Relaxed point defects in CaO3 (Aea2)

Each is one defect in a periodic cell, named by the atoms that it adds and removes. Nearby atoms may have rearranged, and its site needn't be the most stable one. Unless it was free, the lattice is the bulk crystal's, which may come from another functional.

K in place of one Ca atom (Ca15KO48, charge -1), loosely relaxed in r2SCAN:
64
Lattice="5.6564 6.08 -5.6068 5.6564 -6.08 -5.6068 -5.6564 6.08 -5.6068" pbc="T T T"
Ca 2.842 6.105 -14
O 3.587 8.259 -13.361
O 4.908 5.182 -13.277
O 5.698 3.046 -11.401
O 2.806 6.094 -11.41
Ca 5.651 -0.002 -11.193
Ca 8.448 3.044 -11.222
Ca 2.86 3.078 -11.217
O 7.693 0.947 -10.491
O 2.319 0.981 -10.456
O 4.927 2.166 -10.541
O 0.831 3.998 -10.516
O 6.416 3.96 -10.522
O 3.57 5.215 -10.54
O 2.058 6.996 -10.547
O 0.812 9.8 -10.459
O 5.655 -0.001 -8.593
O 2.796 3.021 -8.588
O 8.445 3.07 -8.585
O 0 6.079 -8.581
O 0.008 -0.002 -8.538
Ca 5.662 -3.029 -8.409
Ca 2.811 -0.025 -8.399
Ca 0.049 3.048 -8.403
Ca 5.659 3.03 -8.406
Ca -2.816 6.05 -8.407
Ca 2.809 6.111 -8.416
Ca -0.044 9.109 -8.401
O 4.881 5.175 -7.933
O 2.077 -2.183 -7.75
O 7.745 -2.137 -7.728
O 4.904 -0.892 -7.719
O 0.752 0.9 -7.665
O 6.405 0.89 -7.718
O 3.573 2.138 -7.728
O 2.108 3.96 -7.71
O -0.736 5.169 -7.711
O 0.731 6.989 -7.708
O -2.102 8.2 -7.71
O 3.613 8.215 -7.689
O 2.847 -0.014 -5.804
O -0.042 3.032 -5.797
O 5.607 2.989 -5.751
O 5.697 -2.986 -5.75
O 2.707 6.044 -5.743
O -2.702 6.117 -5.739
Ca 0.002 -0.001 -5.588
Ca 5.659 -0.004 -5.609
Ca -2.793 3.034 -5.62
Ca 2.798 3.009 -5.608
K -5.647 6.082 -5.609
O 4.841 -3.726 -4.853
O 3.595 -0.914 -4.938
O 2.09 0.869 -4.931
O -0.757 2.119 -4.915
O 4.825 2.079 -4.907
O 0.73 3.913 -4.937
O -2.04 5.129 -4.884
O 3.342 5.104 -4.848
O 0.022 -0.009 -3.144
O -2.789 3.008 -2.984
O 2.867 3.06 -2.981
O 0.78 0.915 -2.318
O 2.047 -2.133 -2.079

K in place of one Ca atom (Ca15KO48, charge +1), loosely relaxed in r2SCAN:
64
Lattice="5.6564 6.08 -5.6068 5.6564 -6.08 -5.6068 -5.6564 6.08 -5.6068" pbc="T T T"
Ca 5.615 3.037 -14.002
Ca 2.838 6.101 -13.992
O 3.579 8.261 -13.361
O 4.909 5.185 -13.291
O 5.671 3.052 -11.394
O 2.797 6.097 -11.401
K 0.01 -0.002 -11.207
Ca 5.653 -0.001 -11.191
Ca 2.881 3.089 -11.217
Ca 8.444 3.052 -11.229
Ca 0.003 6.081 -11.212
Ca 5.655 6.079 -11.203
O 7.708 0.944 -10.502
O 2.324 0.975 -10.468
O 4.934 2.154 -10.54
O 6.398 3.949 -10.523
O 0.82 3.979 -10.528
O 3.563 5.229 -10.537
O 2.062 7 -10.542
O 0.81 9.818 -10.467
O 5.656 -0.001 -8.583
O 2.823 3.032 -8.584
O 8.454 3.069 -8.586
O -0.001 6.078 -8.572
O 0.006 -0.001 -8.537
Ca 5.662 -3.023 -8.408
Ca 2.816 -0.021 -8.392
Ca 0.05 3.04 -8.392
Ca 5.653 3.019 -8.401
Ca -2.804 6.053 -8.406
Ca 2.802 6.116 -8.413
O 4.895 5.185 -7.934
O 2.08 -2.176 -7.752
O 7.747 -2.14 -7.724
O 4.913 -0.892 -7.721
O 0.749 0.896 -7.679
O 6.399 0.891 -7.721
O 3.572 2.139 -7.725
O 2.116 3.957 -7.72
O -0.729 5.17 -7.712
O 0.724 6.987 -7.71
O -2.114 8.207 -7.72
O 3.602 8.216 -7.701
O 2.856 -0.019 -5.795
O -0.011 3.026 -5.786
O 5.673 -2.983 -5.744
O 5.639 2.984 -5.74
O -2.726 6.106 -5.73
O 2.727 6.052 -5.732
Ca -2.79 3.027 -5.614
Ca 2.778 2.993 -5.612
O 4.85 -3.738 -4.861
O 3.594 -0.918 -4.935
O 2.095 0.852 -4.929
O -0.742 2.128 -4.919
O 4.835 2.099 -4.922
O 0.723 3.928 -4.933
O -2.052 5.134 -4.896
O 3.339 5.106 -4.863
O 0.01 -0.003 -3.134
O -2.801 3.011 -2.975
O 2.835 3.047 -2.98
O 0.767 0.898 -2.323
O 2.061 -2.137 -2.09

K in place of one Ca atom (Ca15KO48, atomic moments summing to 0.9 μB), loosely relaxed in r2SCAN:
64
Lattice="5.6564 6.08 -5.6068 5.6564 -6.08 -5.6068 -5.6564 6.08 -5.6068" pbc="T T T"
Ca 5.611 3.035 -14.004
Ca 2.842 6.103 -13.993
O 3.583 8.265 -13.363
O 4.907 5.182 -13.285
O 5.686 3.049 -11.396
O 2.801 6.097 -11.409
K 0.009 0.004 -11.205
Ca 5.655 -0.001 -11.189
Ca 2.876 3.091 -11.218
Ca 8.442 3.055 -11.228
O 7.704 0.948 -10.497
O 2.32 0.979 -10.463
O 4.931 2.159 -10.539
O 0.826 3.987 -10.523
O 6.405 3.957 -10.519
O 3.566 5.23 -10.534
O 2.061 6.998 -10.543
O 0.811 9.809 -10.464
O 5.656 -0.001 -8.589
O 2.806 3.027 -8.587
O 8.444 3.071 -8.587
O 0 6.078 -8.576
O 0.004 -0.002 -8.54
Ca 5.663 -3.019 -8.408
Ca 2.813 -0.021 -8.389
Ca 0.054 3.041 -8.396
Ca 5.654 3.019 -8.404
Ca -2.8 6.049 -8.413
Ca 2.796 6.114 -8.418
O 4.887 5.184 -7.932
O 2.078 -2.182 -7.755
O 7.747 -2.14 -7.727
O 4.907 -0.893 -7.723
O 0.75 0.897 -7.674
O 6.404 0.891 -7.722
O 3.572 2.14 -7.727
O 2.114 3.962 -7.713
O -0.73 5.169 -7.709
O 0.726 6.989 -7.707
O -2.109 8.2 -7.713
O 3.61 8.213 -7.693
O 2.853 -0.019 -5.802
O -0.029 3.029 -5.789
O 5.688 -2.989 -5.748
O 5.623 2.989 -5.745
O 2.714 6.046 -5.734
O -2.714 6.113 -5.733
Ca 0.001 0 -5.602
Ca 5.659 -0.002 -5.612
Ca -2.787 3.022 -5.62
Ca 2.78 2.99 -5.614
O 4.845 -3.73 -4.858
O 3.594 -0.918 -4.936
O 2.094 0.852 -4.926
O -0.749 2.122 -4.912
O 4.83 2.091 -4.916
O 0.726 3.921 -4.933
O -2.047 5.131 -4.89
O 3.341 5.104 -4.856
O 0.015 -0.006 -3.137
O -2.788 3.009 -2.979
O 2.854 3.053 -2.981
O 0.773 0.901 -2.32
O 2.051 -2.132 -2.083

Li in place of one Ca atom (Ca15LiO48, charge -1), loosely relaxed in r2SCAN:
64
Lattice="5.6564 6.08 -5.6068 5.6564 -6.08 -5.6068 -5.6564 6.08 -5.6068" pbc="T T T"
Ca 2.888 6.084 -14.053
Ca 5.664 3.068 -14.031
O 4.915 5.18 -13.266
O 3.598 8.212 -13.298
O 5.658 3.029 -11.392
O 2.827 6.066 -11.385
Li 0.01 0.032 -11.204
Ca 2.77 2.982 -11.205
Ca -0.003 6.078 -11.21
Ca 2.769 9.154 -11.202
O 2.019 0.82 -10.584
O 0.699 10.097 -10.555
O 7.703 0.903 -10.519
O 4.886 2.15 -10.522
O 0.723 3.934 -10.527
O 6.436 3.904 -10.525
O 3.564 5.154 -10.519
O 2.085 6.973 -10.516
O 5.654 -0.004 -8.594
O 2.812 3.017 -8.597
O -0.001 6.077 -8.605
O 2.784 9.141 -8.594
O 0.005 -0.001 -8.537
Ca 5.668 -3.051 -8.395
Ca 2.767 -0.005 -8.447
Ca 0.003 3.006 -8.423
Ca 5.654 3.039 -8.396
Ca 2.863 6.082 -8.377
O 3.572 8.249 -7.759
O 2.067 -2.132 -7.688
O 7.747 -2.12 -7.726
O 4.881 -0.887 -7.727
O 0.743 0.901 -7.656
O 6.429 0.874 -7.726
O 3.57 2.125 -7.73
O 2.076 3.927 -7.728
O -0.753 5.177 -7.739
O 4.922 5.169 -7.733
O 0.743 6.977 -7.735
O -2.072 8.237 -7.728
O 5.639 -3.066 -5.792
O 2.822 0.014 -5.771
O 0 3.051 -5.785
O 5.659 3.071 -5.795
O -2.769 6.088 -5.804
O 2.783 6.081 -5.805
Ca 2.89 -3.081 -5.596
Ca 2.897 3.105 -5.602
Ca -0.003 6.077 -5.609
Ca 0.007 0.001 -5.545
O 3.653 5.274 -4.977
O 4.961 -4.028 -4.947
O 3.562 -0.893 -4.901
O 2.1 0.941 -4.906
O 4.934 2.142 -4.918
O -0.777 2.174 -4.918
O 0.773 3.928 -4.915
O -2.051 5.174 -4.91
O 2.872 -3.064 -2.987
O 0.016 -0.004 -2.978
O 2.836 3.058 -2.989
Ca 2.781 0.004 -2.761
O 2.092 -2.171 -2.147
O 0.726 0.899 -2.082

Li in place of one Ca atom (Ca15LiO48, charge +1), loosely relaxed in r2SCAN:
64
Lattice="5.6564 6.08 -5.6068 5.6564 -6.08 -5.6068 -5.6564 6.08 -5.6068" pbc="T T T"
Ca 5.662 3.072 -14.025
Ca 2.879 6.081 -14.038
O 4.92 5.183 -13.281
O 3.585 8.219 -13.307
O 5.657 3.034 -11.382
O 2.823 6.074 -11.38
Li 0.016 0.035 -11.22
Ca 5.654 -0.001 -11.211
Ca 2.792 3.006 -11.204
Ca 2.782 9.145 -11.201
O 2.02 0.843 -10.58
O 0.69 10.105 -10.562
O 7.738 0.886 -10.539
O 4.901 2.147 -10.523
O 0.713 3.92 -10.538
O 6.424 3.909 -10.522
O 3.557 5.171 -10.519
O 2.084 6.977 -10.522
O 5.655 -0.003 -8.595
O 2.816 3.022 -8.59
O -0.002 6.078 -8.593
O 2.795 9.137 -8.588
O 0.004 -0.001 -8.539
Ca 5.666 -3.049 -8.388
Ca 2.776 0 -8.437
Ca 0.003 3.004 -8.418
Ca 5.652 3.038 -8.391
Ca -2.848 6.082 -8.37
Ca 2.839 6.082 -8.381
O 3.564 8.243 -7.755
O 2.077 -2.136 -7.698
O 7.752 -2.128 -7.727
O 4.893 -0.886 -7.74
O 0.737 0.898 -7.671
O 6.418 0.878 -7.738
O 3.566 2.13 -7.729
O 2.08 3.925 -7.73
O -0.741 5.177 -7.736
O 4.92 5.184 -7.721
O 0.733 6.979 -7.733
O -2.078 8.237 -7.73
O 5.645 -3.082 -5.792
O 2.827 0.007 -5.769
O 0.005 3.044 -5.773
O 5.668 3.085 -5.79
O -2.823 6.087 -5.792
O 2.828 6.074 -5.795
Ca 2.879 -3.071 -5.596
Ca 0.002 -0.001 -5.556
Ca 5.658 -0.002 -5.611
Ca 2.867 3.078 -5.6
O 4.974 -4.032 -4.956
O 3.642 5.246 -4.972
O 3.568 -0.895 -4.91
O 2.104 0.917 -4.907
O -0.763 2.169 -4.916
O 4.945 2.158 -4.934
O 0.757 3.933 -4.912
O -2.081 5.191 -4.931
O 2.859 -3.059 -2.982
O 2.833 3.053 -2.983
O 0.009 -0.002 -2.947
O 2.097 -2.164 -2.143
O 0.729 0.884 -2.078

Li in place of one Ca atom (Ca15LiO48, atomic moments summing to 0.9 μB), loosely relaxed in r2SCAN:
64
Lattice="5.6564 6.08 -5.6068 5.6564 -6.08 -5.6068 -5.6564 6.08 -5.6068" pbc="T T T"
Ca 5.663 3.068 -14.026
Ca 2.885 6.086 -14.04
O 4.918 5.18 -13.275
O 3.591 8.217 -13.301
O 5.656 3.033 -11.387
O 2.827 6.071 -11.384
Li 0.011 0.03 -11.198
Ca 2.783 3.004 -11.204
Ca 2.775 9.143 -11.204
O 2.018 0.832 -10.585
O 0.691 10.107 -10.558
O 7.724 0.897 -10.53
O 4.892 2.149 -10.523
O 0.714 3.925 -10.532
O 6.431 3.905 -10.523
O 3.561 5.166 -10.515
O 2.085 6.973 -10.517
O 5.654 -0.003 -8.598
O 2.813 3.019 -8.593
O -0.001 6.078 -8.596
O 2.789 9.136 -8.593
O 0.004 -0.002 -8.541
Ca 5.667 -3.039 -8.395
Ca 2.773 -0.002 -8.438
Ca 0.002 3.007 -8.419
Ca 5.654 3.029 -8.398
Ca -2.846 6.081 -8.373
Ca 2.839 6.079 -8.385
O 3.568 8.243 -7.757
O 2.074 -2.137 -7.691
O 7.748 -2.122 -7.727
O 4.886 -0.885 -7.736
O 0.74 0.899 -7.665
O 6.425 0.875 -7.734
O 3.569 2.127 -7.729
O 2.079 3.925 -7.726
O -0.744 5.177 -7.733
O 4.918 5.179 -7.725
O 0.739 6.98 -7.73
O -2.077 8.238 -7.729
O 5.64 -3.077 -5.795
O 2.823 0.01 -5.773
O 0.004 3.046 -5.778
O 5.668 3.08 -5.794
O -2.793 6.09 -5.796
O 2.801 6.073 -5.799
Ca 2.888 -3.068 -5.595
Ca 0.004 -0.001 -5.557
Ca 5.656 -0.003 -5.609
Ca 2.877 3.082 -5.602
Ca -0.003 6.078 -5.606
O 4.97 -4.034 -4.951
O 3.648 5.258 -4.978
O 3.565 -0.89 -4.905
O 2.102 0.924 -4.902
O -0.769 2.171 -4.915
O 4.942 2.154 -4.926
O 0.766 3.93 -4.913
O -2.067 5.18 -4.922
O 2.868 -3.059 -2.985
O 0.01 -0.003 -2.957
O 2.834 3.057 -2.987
O 2.093 -2.165 -2.147
O 0.73 0.891 -2.085

Na in place of one Ca atom (Ca15NaO48, charge +1), loosely relaxed in r2SCAN:
64
Lattice="5.6564 6.08 -5.6068 5.6564 -6.08 -5.6068 -5.6564 6.08 -5.6068" pbc="T T T"
Ca 5.65 3.057 -14.02
Ca 2.86 6.085 -14.024
O 4.917 5.184 -13.301
O 3.584 8.228 -13.327
O 5.659 3.043 -11.384
O 2.819 6.083 -11.383
Ca 5.655 -0.001 -11.207
Ca 2.829 3.042 -11.209
Ca 5.656 6.079 -11.185
Ca 2.815 9.123 -11.207
O 2.136 0.901 -10.536
O 7.73 0.908 -10.53
O 4.915 2.148 -10.526
O 0.753 3.945 -10.536
O 6.41 3.928 -10.52
O 3.566 5.192 -10.521
O 2.078 6.981 -10.522
O 0.733 10 -10.532
O 0.003 -0.001 -8.557
O 5.656 -0.001 -8.592
O 2.82 3.03 -8.588
O -0.001 6.078 -8.587
O 2.811 9.123 -8.587
Ca 5.662 -3.041 -8.392
Ca 2.795 -0.005 -8.421
Ca 0.015 3.02 -8.414
Ca 5.652 3.037 -8.392
Ca -2.835 6.073 -8.38
Ca 2.833 6.09 -8.387
O 4.916 5.188 -7.767
O 2.076 -2.145 -7.717
O 7.75 -2.134 -7.728
O 4.901 -0.888 -7.735
O 0.738 0.896 -7.691
O 6.411 0.885 -7.734
O 3.567 2.136 -7.729
O 2.089 3.935 -7.726
O -0.738 5.176 -7.729
O 0.734 6.98 -7.726
O -2.086 8.228 -7.728
O 3.572 8.237 -7.735
O 5.653 -3.037 -5.778
O 2.834 -0.003 -5.776
O 0.004 3.035 -5.777
O 5.659 3.039 -5.777
O -2.796 6.091 -5.771
O 2.801 6.07 -5.775
Ca 2.842 -3.048 -5.603
Ca 5.661 -0.002 -5.61
Ca 2.829 3.041 -5.604
O 4.925 -3.92 -4.925
O 3.578 -0.899 -4.915
O 2.094 0.891 -4.912
O 4.905 2.133 -4.93
O -0.753 2.153 -4.916
O 0.745 3.932 -4.918
O -2.071 5.169 -4.923
O 3.527 5.185 -4.931
O 2.841 -3.045 -2.981
O 0.008 -0.002 -2.997
O 2.835 3.049 -2.983
O 0.744 0.892 -2.152
O 2.088 -2.157 -2.124
Na 0.003 0.002 -0.003

Na in place of one Ca atom (Ca15NaO48, atomic moments summing to 0.9 μB), loosely relaxed in r2SCAN:
64
Lattice="5.6564 6.08 -5.6068 5.6564 -6.08 -5.6068 -5.6564 6.08 -5.6068" pbc="T T T"
Ca 5.65 3.054 -14.025
Ca 2.863 6.091 -14.027
O 4.916 5.183 -13.296
O 3.589 8.228 -13.324
O 5.663 3.043 -11.389
O 2.824 6.082 -11.388
Ca 5.656 -0.001 -11.209
Ca 2.823 3.044 -11.209
Ca 0.002 6.077 -11.214
Ca 2.812 9.119 -11.209
O 2.138 0.893 -10.54
O 7.716 0.921 -10.522
O 4.908 2.154 -10.526
O 6.417 3.93 -10.519
O 0.76 3.954 -10.53
O 3.57 5.19 -10.517
O 2.079 6.978 -10.519
O 0.738 9.997 -10.529
O 0.002 -0.002 -8.563
O 5.655 -0.001 -8.597
O 2.811 3.026 -8.592
O 0.001 6.079 -8.588
O 2.812 9.122 -8.59
Ca 5.667 -3.037 -8.395
Ca 2.793 -0.005 -8.422
Ca 0.015 3.023 -8.419
Ca 5.652 3.033 -8.396
Ca -2.833 6.072 -8.386
Ca 2.83 6.089 -8.39
O 4.91 5.184 -7.764
O 2.072 -2.146 -7.715
O 7.749 -2.13 -7.729
O 4.896 -0.887 -7.732
O 0.741 0.895 -7.687
O 6.414 0.884 -7.731
O 3.568 2.133 -7.729
O 2.086 3.936 -7.721
O -0.74 5.175 -7.725
O 0.737 6.983 -7.723
O -2.083 8.227 -7.723
O 3.578 8.238 -7.731
O 5.662 -3.035 -5.779
O 2.831 -0.002 -5.78
O -0.004 3.036 -5.782
O 5.65 3.035 -5.778
O -2.765 6.094 -5.777
O 2.769 6.066 -5.777
Ca 2.846 -3.042 -5.601
Ca 0.002 0 -5.577
Ca 2.835 3.037 -5.605
O 4.921 -3.919 -4.923
O 3.578 -0.898 -4.912
O 2.091 0.894 -4.909
O 4.898 2.124 -4.922
O -0.759 2.151 -4.912
O 0.75 3.927 -4.918
O -2.059 5.159 -4.914
O 3.525 5.188 -4.935
O 2.843 -3.042 -2.983
O 0.007 -0.002 -3
O 2.844 3.054 -2.985
O 0.748 0.897 -2.153
O 2.082 -2.157 -2.122
Na 0.002 0 -0.003

Na in place of one Ca atom (Ca35NaO108, charge -1), relaxed in r2SCAN:
144
Lattice="-11.3128 0 5.6068 0 -6.08 11.2136 5.6564 12.16 0" pbc="T T T"
O 0.76 3.972 0.699
O 2.091 6.988 0.68
O -2.834 3.057 2.632
O 0.006 6.076 2.627
O 2.831 9.123 2.626
O 0.001 0.001 2.664
Ca -2.782 0.012 2.77
Ca 0.011 3.02 2.784
Ca -2.821 6.08 2.803
Ca 2.832 6.081 2.8
Ca 0.003 9.13 2.806
O -0.746 -0.901 3.539
O -4.887 0.883 3.491
O 0.744 0.905 3.54
O -2.079 2.165 3.499
O 2.082 3.94 3.5
O -3.585 3.952 3.504
O -0.739 5.175 3.495
O 0.753 6.977 3.495
O -2.057 8.203 3.498
O 3.574 8.222 3.499
O 2.085 10.028 3.49
O -0.752 11.265 3.484
O -8.385 0.006 5.431
O -2.83 0.009 5.434
O -0.003 3.043 5.435
O -5.633 3.056 5.433
O -2.818 6.075 5.43
O 2.813 6.08 5.433
O -5.668 9.094 5.431
O 0.009 9.115 5.423
Ca -5.67 0.008 5.605
Ca 0.001 -0.002 5.632
Ca -8.516 3.009 5.608
Ca -2.826 3.041 5.615
Ca 2.823 3.036 5.615
Ca -5.658 6.078 5.601
Ca 0.008 6.085 5.618
Ca -2.849 9.134 5.604
Ca 2.832 9.128 5.614
O -7.689 -0.934 6.316
O -2.086 -0.888 6.308
O -9.171 0.875 6.278
O -3.586 0.903 6.302
O -0.751 2.149 6.309
O -6.4 2.169 6.293
O 0.748 3.941 6.302
O -4.891 3.951 6.313
O -7.74 5.172 6.29
O -2.069 5.182 6.306
O 3.564 5.18 6.296
O -3.573 6.971 6.294
O 2.079 6.983 6.31
O -6.415 8.182 6.305
O -0.753 8.228 6.292
O 4.9 8.228 6.306
O -4.913 9.977 6.292
O 0.753 10.018 6.291
O -2.86 -3.015 8.223
O -5.662 0.008 8.233
O -0.005 0 8.229
O -8.488 3.036 8.236
O -2.831 3.041 8.234
O 2.81 3.032 8.227
O -5.657 6.079 8.246
O -0.01 6.082 8.226
O -2.821 9.106 8.239
Ca 0.008 -3.061 8.439
Ca -5.665 -3.029 8.411
Ca -8.535 -0.008 8.378
Ca -2.831 0.002 8.419
Ca -5.669 3.038 8.417
Ca 0.005 3.046 8.422
Ca -2.836 6.084 8.42
Ca 2.868 6.091 8.447
Ca -5.666 9.14 8.392
O -2.096 -3.904 9.081
O -9.233 -2.16 9.105
O -3.603 -2.122 9.105
O -6.426 -0.879 9.099
O -0.753 -0.897 9.1
O -4.91 0.901 9.106
O 0.748 0.896 9.096
O -7.742 2.133 9.103
O -2.079 2.147 9.104
O -3.584 3.935 9.102
O 2.075 3.941 9.096
O -6.408 5.183 9.118
O -0.758 5.186 9.101
O -4.918 6.986 9.114
O 0.743 6.981 9.088
O -2.069 8.213 9.113
O -5.663 -3.032 11.028
O 0.009 -3.018 11.039
O -8.488 -0.001 11.042
O -2.835 0.002 11.031
O -5.662 3.031 11.035
O -0.019 3.024 11.032
O -2.821 6.073 11.038
O 2.731 6.077 11.033
O -5.657 9.122 11.046
Ca -2.806 -3.052 11.211
Ca -8.491 -3.042 11.225
Ca -5.662 -0.004 11.217
Ca 0.009 -0.002 11.213
Ca -2.827 3.042 11.225
Ca 2.866 3.073 11.218
Ca -5.664 6.083 11.245
Ca 0.007 6.078 11.22
O -3.627 -5.144 11.916
O -6.413 -3.93 11.895
O -0.744 -3.902 11.901
O -10.563 -2.146 11.921
O -4.902 -2.146 11.898
O -7.735 -0.899 11.908
O -2.081 -0.89 11.899
O -9.23 0.897 11.918
O -3.586 0.898 11.901
O -6.411 2.139 11.911
O -0.761 2.127 11.909
O -4.908 3.928 11.899
O 0.744 3.914 11.892
O -2.076 5.18 11.916
O 3.516 5.212 11.884
O -3.573 6.972 11.901
O -8.466 -3.034 13.834
O -5.65 -0.004 13.828
O -2.801 3.013 13.829
O -5.65 6.074 13.804
O 0.007 6.078 13.833
Ca -5.644 -3.058 14.016
Ca -8.478 -0.003 14.028
Ca -5.667 3.058 14.038
Ca -2.868 6.073 14.053
O -7.722 -3.937 14.702
O -9.221 -2.141 14.702
O -6.396 -0.906 14.696
O -4.903 0.895 14.697
O -7.747 2.14 14.703
O -3.566 3.903 14.686
O -6.405 5.171 14.658
O -4.911 6.984 14.664
O -8.482 -0.001 16.635
Na -5.651 6.076 16.812

N in place of one O atom (Ca16NO47, charge -1), relaxed in r2SCAN:
64
Lattice="5.6564 6.08 -5.6068 5.6564 -6.08 -5.6068 -5.6564 6.08 -5.6068" pbc="T T T"
Ca 5.735 3.284 -14.139
Ca 2.94 6.088 -14.044
O 3.53 8.288 -13.314
O 4.92 5.281 -13.149
O 2.655 0.395 -11.422
O 5.733 3.061 -11.39
O 2.825 6.102 -11.387
Ca 2.863 2.952 -11.277
Ca 5.577 0.071 -11.214
Ca 0.085 6.108 -11.227
Ca 5.664 6.056 -11.095
O 0.748 9.838 -10.789
O 3.412 -0.608 -10.573
O -0.629 2.059 -10.586
O 0.808 3.905 -10.554
O 7.748 0.86 -10.547
O 4.939 2.205 -10.517
O 6.505 3.923 -10.513
O 3.508 5.154 -10.51
O 2.142 7.067 -10.532
O 0.703 -0.422 -9.216
O 2.794 2.945 -8.673
O 5.612 6.098 -8.668
O 5.676 -0.033 -8.627
O 0.053 6.107 -8.609
Ca 5.673 -2.998 -8.423
Ca 2.794 -0.007 -8.366
Ca -0.003 2.951 -8.423
Ca 5.724 3.03 -8.411
Ca 2.769 6.092 -8.411
N -0.135 0.234 -8.347
Ca -2.701 6.158 -8.329
O 6.467 0.855 -7.796
O 3.617 2.132 -7.791
O 2.076 3.881 -7.819
O 4.886 5.186 -7.797
O -1.971 8.364 -7.832
O 7.74 -2.105 -7.739
O 4.909 -0.879 -7.72
O -0.633 5.155 -7.735
O 0.701 7.088 -7.748
O 3.667 8.17 -7.736
O 2.2 -2.199 -7.643
O 0.737 0.967 -7.468
O 5.636 2.81 -5.938
O 5.777 -3.103 -5.833
O -0.069 3.145 -5.791
O 2.832 6.07 -5.848
O 2.86 -0.021 -5.746
Ca 2.785 3.023 -5.663
Ca -5.482 5.995 -5.748
Ca 2.917 -3.079 -5.578
Ca -2.711 3.195 -5.599
O 4.825 2.094 -4.962
O 3.637 5.176 -5.028
O 3.664 -0.9 -4.904
O 2.135 0.875 -4.853
O -0.71 2.179 -4.912
O 0.735 4.016 -4.943
O 2.888 3.174 -3.05
O 2.793 -2.993 -2.987
O -2.715 3.045 -2.959
O 0.758 0.909 -2.24
O 2.092 -2.043 -2.132

N in place of one O atom (Ca16NO47, charge +1), relaxed in r2SCAN:
64
Lattice="5.6564 6.08 -5.6068 5.6564 -6.08 -5.6068 -5.6564 6.08 -5.6068" pbc="T T T"
O 5.04 5.362 -13.388
O 3.632 8.16 -13.363
O 2.561 0.345 -11.425
O 5.688 3.079 -11.426
O 2.861 6.078 -11.422
Ca 2.797 2.852 -11.267
Ca 0.092 6.087 -11.162
Ca 5.565 6.049 -10.955
O 0.728 9.937 -10.661
O 3.385 -0.612 -10.601
O 7.712 0.887 -10.586
O 4.926 2.198 -10.55
O 0.78 3.876 -10.571
O 6.477 3.934 -10.555
O 3.483 5.082 -10.554
O 2.182 7.038 -10.558
O -0.676 2.038 -10.519
O 0.898 -0.04 -9.214
O 2.73 2.947 -8.653
O 5.703 -0.049 -8.566
O 0.06 6.092 -8.618
O 5.559 6.074 -8.64
Ca 8.35 0.009 -8.463
Ca 0.094 9.058 -8.512
Ca 3.159 -0.049 -8.376
Ca 5.692 3.055 -8.448
Ca -0.049 3.181 -8.447
Ca -2.805 6.126 -8.353
Ca 2.819 6.079 -8.421
N 0.291 0.094 -8.141
O 3.589 2.152 -7.789
O 2.061 3.905 -7.785
O 4.871 5.139 -7.769
O -0.741 5.243 -7.753
O -1.974 8.273 -7.811
O 3.578 8.284 -7.802
O 2.094 -2.069 -7.691
O 7.796 -2.15 -7.742
O 6.363 0.936 -7.729
O 0.795 6.988 -7.74
O 5.071 -0.988 -7.642
O 0.634 1.029 -7.363
O 5.613 2.957 -5.883
O 5.771 -3.19 -5.801
O 2.816 0.005 -5.786
O -0.053 3.142 -5.805
O 2.873 6.099 -5.816
Ca -0.087 6.133 -5.655
Ca 2.897 -3.056 -5.621
Ca 2.838 3.069 -5.634
Ca -2.75 3.183 -5.63
O 4.875 2.099 -4.969
O 3.608 -0.872 -4.932
O 2.066 0.897 -4.908
O -0.739 2.203 -4.929
O 0.739 4.015 -4.949
O 3.647 5.243 -4.921
O 2.935 -3.064 -3.031
O -2.847 3.132 -3.011
O 2.963 3.137 -3.04
Ca 0.064 3.026 -2.847
O 2.154 -2.175 -2.184
O 0.696 0.892 -2.224
Ca 0.103 -0.077 -0.179

N in place of one O atom (Ca16NO47, atomic moments summing to 0.8 μB), loosely relaxed in r2SCAN:
64
Lattice="5.6564 6.08 -5.6068 5.6564 -6.08 -5.6068 -5.6564 6.08 -5.6068" pbc="T T T"
O 3.596 8.198 -13.355
O 4.924 5.329 -13.228
O 2.618 0.369 -11.411
O 5.714 3.075 -11.404
O 2.825 6.092 -11.407
Ca 2.831 2.909 -11.263
Ca 5.567 0.072 -11.238
Ca 0.07 6.105 -11.195
Ca 5.636 6.059 -11.044
O 0.744 9.868 -10.77
O 3.407 -0.628 -10.59
O 7.727 0.868 -10.561
O 0.79 3.899 -10.555
O -0.642 2.042 -10.535
O 4.931 2.211 -10.528
O 6.497 3.93 -10.53
O 3.505 5.134 -10.539
O 2.148 7.054 -10.546
O 0.78 -0.357 -9.223
O 2.774 2.959 -8.659
O 5.605 6.093 -8.662
O 5.68 -0.04 -8.602
O 0.066 6.107 -8.613
Ca 0.09 9.238 -8.534
Ca 2.943 -0.011 -8.381
Ca 8.437 -0.016 -8.445
Ca -0.013 3.079 -8.423
Ca 5.709 3.053 -8.426
Ca 2.786 6.095 -8.423
N 0.057 0.138 -8.261
Ca -2.746 6.148 -8.337
O 6.402 0.899 -7.764
O 3.608 2.15 -7.786
O 2.08 3.904 -7.795
O 4.882 5.18 -7.792
O 0.739 7.066 -7.75
O 3.616 8.224 -7.767
O -1.964 8.336 -7.82
O 7.743 -2.141 -7.722
O 4.959 -0.921 -7.69
O -0.677 5.205 -7.741
O 2.156 -2.134 -7.637
O 0.721 0.992 -7.463
O 5.611 2.862 -5.927
O 5.785 -3.156 -5.804
O 2.839 -0.006 -5.763
O -0.034 3.132 -5.798
O 2.856 6.087 -5.829
Ca 2.914 -3.079 -5.586
Ca 2.812 3.058 -5.64
Ca -2.719 3.173 -5.629
O 4.838 2.103 -4.954
O 3.655 5.219 -4.971
O 3.629 -0.889 -4.913
O 2.11 0.894 -4.877
O -0.713 2.187 -4.923
O 0.735 4.024 -4.94
O 2.898 -3.034 -3.021
O -2.789 3.094 -2.972
O 2.903 3.153 -3.036
Ca 0.02 3.061 -2.83
O 2.146 -2.126 -2.167
O 0.735 0.914 -2.235
Ca 0.156 -0.075 -0.167
